Relaxed structures: I4/mmm TiAl3(112) on P6/mmm NbB2(11-20)

2 cells of TiAl3(112) on 3 of NbB2(11-20), with [1-10] along [1-100]; the film is strained by −0.5% and −1.5% in the plane and +0.4% along its normal. The learned potential PET-MAD placed the film on the substrate, for up to three pairs of terminations. DFT then relaxed up to 6 Å on each side of the interface, with the rest of the substrate held and the rest of the film rigid, and the same atoms of each slab alone.

The interface (36 Al, 48 B, 24 Nb and 12 Ti atoms), relaxed in r2SCAN+rVV10:
120
Lattice="0 5.3663 0 -9.9588 0 0 0 0 38.4" pbc="T T F"
B -8.299 0.867 7.003
B -4.98 0.867 7.003
B -1.66 0.867 7.003
B -8.299 4.494 7.002
B -4.98 4.494 7.002
B -1.66 4.494 7.002
Nb -6.641 2.679 7.064
Nb -3.322 2.679 7.064
Nb -0.002 2.679 7.064
B -8.3 1.786 8.522
B -4.981 1.786 8.522
B -1.661 1.786 8.522
B -8.3 3.578 8.522
B -4.98 3.578 8.522
B -1.661 3.578 8.522
Nb -6.639 5.365 8.497
Nb -3.319 5.365 8.497
Nb 0.001 5.365 8.497
B -8.301 0.892 10.082
B -4.981 0.892 10.082
B -1.661 0.892 10.082
Nb -6.639 2.683 10.08
Nb -3.319 2.683 10.08
Nb 0 2.683 10.08
B -8.3 4.473 10.081
B -4.98 4.473 10.081
B -1.661 4.473 10.081
Nb -6.639 0 11.622
Nb -3.32 0 11.622
Nb 0 0 11.622
B -8.299 1.789 11.622
B -4.979 1.789 11.622
B -1.66 1.789 11.622
B -8.299 3.578 11.622
B -4.979 3.578 11.622
B -1.66 3.578 11.622
B -8.303 0.894 13.172
B -4.977 0.89 13.172
B -1.664 0.891 13.176
Nb -6.632 2.683 13.197
Nb -3.316 2.68 13.179
Nb -0.013 2.682 13.2
B -8.303 4.471 13.175
B -4.976 4.473 13.171
B -1.664 4.471 13.173
B -8.306 1.786 14.707
B -4.964 1.784 14.721
B -1.676 1.783 14.733
B -8.307 3.578 14.719
B -4.96 3.576 14.72
B -1.68 3.577 14.733
Nb -6.631 5.365 14.728
Nb -3.316 5.363 14.711
Nb -0.026 5.364 14.723
Nb -6.611 2.683 16.227
B -8.308 0.895 16.258
B -4.979 0.887 16.289
B -1.672 0.882 16.323
Nb -3.321 2.677 16.282
Nb -0.034 2.682 16.251
B -8.306 4.464 16.285
B -4.98 4.47 16.288
B -1.674 4.472 16.321
Nb -9.924 0.008 17.75
Nb -6.668 0.006 17.72
B -8.294 1.837 17.725
B -4.996 1.808 17.838
B -8.284 3.534 17.8
B -4.984 3.543 17.822
Nb -3.361 5.364 17.754
B -1.652 1.794 17.88
B -1.67 3.547 17.869
Ti -3.285 2.61 19.421
Ti -8.217 2.333 19.898
Al -5.751 3.849 19.929
Al -5.691 1.212 19.98
Al -0.854 1.174 20.03
Al -0.865 3.884 19.981
Al -8.355 5.027 19.976
Al -3.311 5.247 20.352
Al -1.88 2.475 22.21
Ti -6.781 5.165 22.215
Al -9.287 1.104 22.278
Al -6.837 2.478 22.25
Al -9.3 3.784 22.255
Al -4.328 3.816 22.287
Ti -1.772 5.149 22.349
Al -4.332 1.144 22.353
Al -7.845 1.139 24.555
Al -2.866 1.139 24.555
Ti -5.357 2.475 24.553
Ti -0.377 2.475 24.553
Al -7.845 3.814 24.554
Al -2.865 3.814 24.554
Al -5.359 5.159 24.551
Al -0.38 5.159 24.551
Al -6.426 1.13 26.844
Al -1.447 1.13 26.844
Al -8.92 2.476 26.841
Al -3.94 2.476 26.841
Al -6.426 3.822 26.846
Al -1.447 3.822 26.846
Ti -8.917 5.158 26.844
Ti -3.938 5.158 26.844
Al -4.996 1.139 29.136
Al -0.017 1.139 29.136
Ti -7.476 2.477 29.15
Ti -2.497 2.477 29.15
Al -4.996 3.815 29.136
Al -0.016 3.815 29.136
Al -7.508 5.16 29.098
Al -2.528 5.16 29.098
Al -8.504 1.103 31.416
Al -3.525 1.103 31.416
Al -8.503 3.848 31.417
Al -3.524 3.848 31.417
Ti -6.077 5.158 31.362
Ti -1.097 5.158 31.362
Al -5.92 2.476 31.48
Al -0.941 2.476 31.48

The strained slab of I4/mmm TiAl3(112) alone (36 Al and 12 Ti atoms), relaxed in r2SCAN+rVV10:
48
Lattice="0 5.3663 0 -9.9588 0 0 0 0 25.6" pbc="T T F"
Al -8.369 5.118 6.943
Al -3.39 5.118 6.942
Al -5.783 1.137 7.055
Al -0.804 1.137 7.055
Ti -8.233 2.435 7.145
Ti -3.254 2.435 7.145
Al -5.783 3.733 7.055
Al -0.804 3.733 7.055
Al -9.322 1.09 9.345
Al -4.342 1.09 9.345
Al -9.322 3.779 9.345
Al -4.342 3.779 9.345
Ti -6.84 5.118 9.312
Ti -1.861 5.118 9.313
Al -6.811 2.434 9.386
Al -1.831 2.434 9.386
Al -5.415 5.117 11.649
Al -0.436 5.117 11.649
Al -7.902 1.097 11.653
Al -2.922 1.097 11.653
Ti -5.413 2.434 11.651
Ti -0.433 2.434 11.651
Al -7.901 3.772 11.652
Al -2.922 3.772 11.652
Al -6.482 1.089 13.942
Al -1.503 1.089 13.942
Al -8.976 2.434 13.939
Al -3.997 2.434 13.939
Al -6.483 3.78 13.943
Al -1.503 3.78 13.943
Ti -8.973 5.117 13.941
Ti -3.994 5.117 13.941
Al -5.053 1.097 16.234
Al -0.073 1.097 16.234
Ti -7.532 2.435 16.248
Ti -2.553 2.435 16.248
Al -5.052 3.773 16.233
Al -0.072 3.773 16.233
Al -7.564 5.119 16.196
Al -2.584 5.119 16.196
Al -8.56 1.061 18.514
Al -3.581 1.061 18.514
Al -8.559 3.807 18.515
Al -3.58 3.807 18.515
Ti -6.133 5.117 18.46
Ti -1.153 5.117 18.46
Al -5.977 2.434 18.578
Al -0.997 2.434 18.578
